Relaxed structures: Pca21 HfO2(210) on C2/c Nb2O5(100)

1 cell of HfO2(210) on 2 of Nb2O5(100), with [001] along [010]; the film is strained by −1.9% and −3.4% in the plane and +2.1% along its normal. The learned potential PET-MAD placed the film on the substrate, for up to three pairs of terminations. DFT then relaxed up to 6 Å on each side of the interface, with the rest of the substrate held and the rest of the film rigid, and the same atoms of each slab alone.

The interface (32 Hf, 24 Nb and 124 O atoms), relaxed in r2SCAN+rVV10:
180
Lattice="4.868 0 0 0 11.0894 0 0 0 50.4" pbc="T T F"
O 4.728 2.349 6.521
O 0.142 5.122 6.524
O 4.728 7.894 6.521
O 0.142 10.666 6.524
Nb 3.782 0.767 7.322
O 2.331 2.125 7.306
Nb 1.077 3.539 7.321
O 2.537 4.896 7.304
Nb 3.782 6.312 7.322
O 2.331 7.67 7.306
Nb 1.077 9.084 7.321
O 2.537 10.441 7.304
O 4.353 0.87 9.113
O 0.513 3.641 9.113
O 4.353 6.415 9.113
O 0.513 9.186 9.113
O 2.152 0.005 10.449
O 2.714 2.777 10.449
O 2.152 5.55 10.449
O 2.714 8.322 10.449
Nb 3.685 1.32 10.85
Nb 1.184 4.093 10.851
Nb 3.685 6.865 10.85
Nb 1.184 9.637 10.851
O 0.352 2.2 11.656
O 4.516 4.972 11.656
O 0.352 7.744 11.656
O 4.516 10.517 11.656
O 2.786 1.142 12.748
O 2.082 3.915 12.748
O 2.786 6.687 12.748
O 2.082 9.459 12.748
Nb 1.259 2.033 13.563
Nb 3.609 4.805 13.563
Nb 1.259 7.578 13.563
Nb 3.609 10.35 13.563
O 0.276 0.571 13.945
O 4.592 3.344 13.945
O 0.276 6.116 13.945
O 4.592 8.888 13.945
O 1.948 2.5 15.285
O 2.92 5.272 15.285
O 1.948 8.045 15.285
O 2.92 10.817 15.285
O 4.592 1.657 16.624
O 0.276 4.429 16.624
O 4.592 7.201 16.624
O 0.276 9.974 16.624
Nb 3.609 0.195 17.007
Nb 1.259 2.967 17.007
Nb 3.609 5.739 17.007
Nb 1.259 8.512 17.007
O 2.082 1.086 17.822
O 2.786 3.858 17.822
O 2.082 6.63 17.822
O 2.786 9.403 17.822
O 4.516 0.024 18.92
O 0.361 2.788 18.901
O 4.536 5.585 18.906
O 0.348 8.336 18.939
Nb 3.671 3.689 19.641
Nb 3.662 9.24 19.688
Nb 1.157 0.925 19.785
Nb 1.152 6.469 19.832
O 2.735 2.229 20.112
O 2.199 5.018 20.143
O 2.712 7.776 20.129
O 2.164 10.545 20.138
O 4.519 4.232 21.306
O 4.385 9.686 21.45
O 0.54 1.351 21.485
O 0.593 6.836 21.583
O 2.13 3.259 22.762
Nb 3.804 4.256 23
O 2.583 0.312 23.051
O 2.123 8.701 23.06
Nb 3.722 9.857 23.155
Nb 1.289 1.71 23.314
O 2.434 5.715 23.524
Nb 1.117 7.188 23.498
O 4.475 2.726 23.799
O 4.457 8.243 23.997
O 0.15 11.043 24.008
O 4.721 5.484 24.136
O 1.779 1.838 25.24
O 1.587 7.154 25.435
Hf 3.2 5.825 25.645
Hf 0.777 0.132 25.98
O 2.055 9.71 26.214
O 1.913 4.503 26.384
O 4.315 4.19 26.472
O 4.482 9.645 26.501
O 3.968 0.982 26.735
Hf 3.022 2.743 26.869
O 3.943 7.008 27.03
Hf 0.856 8.188 27.084
O 1.552 0.571 27.862
Hf 3.227 10.354 27.898
Hf 0.666 4.648 28.104
O 1.448 6.523 28.218
O 1.913 3.033 28.529
O 4.331 2.886 28.706
O 1.986 8.932 28.74
O 4.443 8.757 28.866
O 3.801 5.28 29.103
Hf 3.192 7.159 29.193
O 3.867 0.349 29.5
Hf 0.742 1.473 29.517
Hf 3.17 3.68 30.284
O 1.327 4.697 30.261
Hf 0.75 9.009 30.574
O 1.4 10.907 30.627
O 1.989 7.339 30.889
O 4.405 7.264 31.027
O 1.973 2.174 31.11
O 4.422 2.108 31.229
O 3.809 9.626 31.476
Hf 3.191 0.44 31.555
O 3.789 4.757 31.859
Hf 0.768 5.799 31.854
Hf 3.203 8.002 32.646
O 1.356 9.043 32.64
Hf 0.758 2.273 32.944
O 1.373 4.176 33.023
O 1.987 0.603 33.271
O 4.405 0.537 33.391
O 1.973 6.536 33.474
O 4.422 6.47 33.593
O 3.809 2.898 33.84
Hf 3.191 4.801 33.919
O 3.789 9.119 34.223
Hf 0.768 10.161 34.217
Hf 3.203 1.274 35.009
O 1.356 2.315 35.004
Hf 0.758 6.635 35.307
O 1.373 8.538 35.386
O 1.987 4.965 35.634
O 4.405 4.899 35.754
O 1.973 10.898 35.837
O 4.422 10.832 35.957
O 3.809 7.26 36.203
Hf 3.191 9.164 36.283
O 3.789 2.391 36.587
Hf 0.768 3.434 36.581
Hf 3.203 5.636 37.373
O 1.356 6.677 37.367
O 1.373 1.81 37.75
Hf 0.758 10.997 37.671
O 1.987 9.327 37.998
O 4.405 9.261 38.118
O 1.973 4.17 38.201
O 4.422 4.104 38.32
O 3.849 0.536 38.606
Hf 3.2 2.42 38.651
Hf 0.704 7.752 38.937
O 3.762 6.695 38.995
O 1.434 0.024 39.73
Hf 3.155 9.976 39.696
Hf 0.809 4.229 40.015
O 1.379 6.136 40.062
O 2.052 2.629 40.361
O 4.448 2.578 40.538
O 1.871 8.552 40.487
O 4.316 8.438 40.665
Hf 2.988 6.884 41.11
O 4.117 5.066 41.282
O 4.032 10.902 41.347
Hf 0.868 1.128 41.387
O 1.622 4.426 42.056
Hf 3.315 3.222 42.284
Hf 0.485 8.77 42.4
O 1.621 10.456 42.439
O 1.654 7.184 42.754
O 4.057 7.16 42.844
O 2.087 1.781 42.885
O 4.531 1.668 43.02
Hf 0.32 5.566 43.029
Hf 3.325 0.096 43.195
O 3.985 4.279 43.851
O 4.312 9.651 43.879

The strained slab of Pca21 HfO2(210) alone (32 Hf and 64 O atoms), relaxed in r2SCAN+rVV10:
96
Lattice="4.868 0 0 0 11.0894 0 0 0 32" pbc="T T F"
O 1.896 1.784 6.734
O 1.569 7.156 6.766
Hf 0.9 0.252 7.399
Hf 2.761 5.863 7.582
O 2.109 9.778 7.585
O 4.532 9.655 7.738
O 1.625 4.274 7.776
O 4.092 4.246 7.875
O 4.074 0.987 8.181
Hf 2.921 2.66 8.223
Hf 0.898 8.219 8.322
O 4.063 7.014 8.552
Hf 3.311 10.318 9.223
O 1.607 0.546 9.257
O 1.692 6.373 9.331
Hf 0.565 4.556 9.507
O 1.894 3.004 9.962
O 4.316 2.881 10.133
O 2.028 8.868 10.064
O 4.499 8.812 10.25
O 3.813 5.3 10.549
Hf 3.256 7.212 10.587
O 3.87 0.331 10.886
Hf 0.735 1.459 10.913
O 1.325 4.733 11.63
Hf 3.149 3.681 11.676
Hf 0.775 9.018 11.956
O 1.416 10.901 12.015
O 1.99 7.34 12.253
O 4.413 7.261 12.417
O 1.981 2.171 12.5
O 4.429 2.104 12.619
Hf 3.199 0.436 12.945
O 3.816 9.623 12.866
O 3.797 4.753 13.249
Hf 0.776 5.796 13.243
Hf 3.21 7.998 14.035
O 1.364 9.039 14.03
Hf 0.765 2.27 14.334
O 1.38 4.173 14.412
O 1.995 0.6 14.66
O 4.413 0.533 14.78
O 1.981 6.532 14.863
O 4.429 6.466 14.983
O 3.816 2.895 15.229
Hf 3.199 4.798 15.309
O 3.797 9.115 15.613
Hf 0.776 10.158 15.607
Hf 3.21 1.271 16.399
O 1.364 2.312 16.393
Hf 0.765 6.632 16.697
O 1.38 8.535 16.776
O 1.995 4.962 17.024
O 4.413 4.895 17.144
O 1.981 10.895 17.227
O 4.429 10.828 17.346
O 3.816 7.257 17.593
Hf 3.199 9.16 17.672
O 3.797 2.388 17.976
Hf 0.776 3.43 17.97
Hf 3.21 5.633 18.762
O 1.364 6.674 18.757
O 1.38 1.807 19.139
Hf 0.765 10.993 19.061
O 1.995 9.324 19.387
O 4.413 9.257 19.507
O 1.981 4.167 19.59
O 4.429 4.101 19.71
O 3.857 0.533 19.996
Hf 3.207 2.417 20.041
Hf 0.711 7.749 20.327
O 3.769 6.692 20.384
O 1.442 0.021 21.119
Hf 3.163 9.973 21.086
Hf 0.817 4.226 21.405
O 1.386 6.133 21.452
O 2.06 2.626 21.751
O 4.456 2.575 21.927
O 1.878 8.549 21.877
O 4.323 8.434 22.055
Hf 2.996 6.88 22.5
O 4.125 5.063 22.672
O 4.04 10.898 22.736
Hf 0.875 1.125 22.777
O 1.63 4.423 23.446
Hf 3.323 3.219 23.674
Hf 0.493 8.767 23.79
O 1.628 10.453 23.828
O 1.662 7.18 24.143
O 4.065 7.157 24.234
O 2.095 1.778 24.274
O 4.538 1.665 24.41
Hf 0.328 5.562 24.419
Hf 3.333 0.092 24.585
O 3.993 4.276 25.241
O 4.319 9.648 25.268
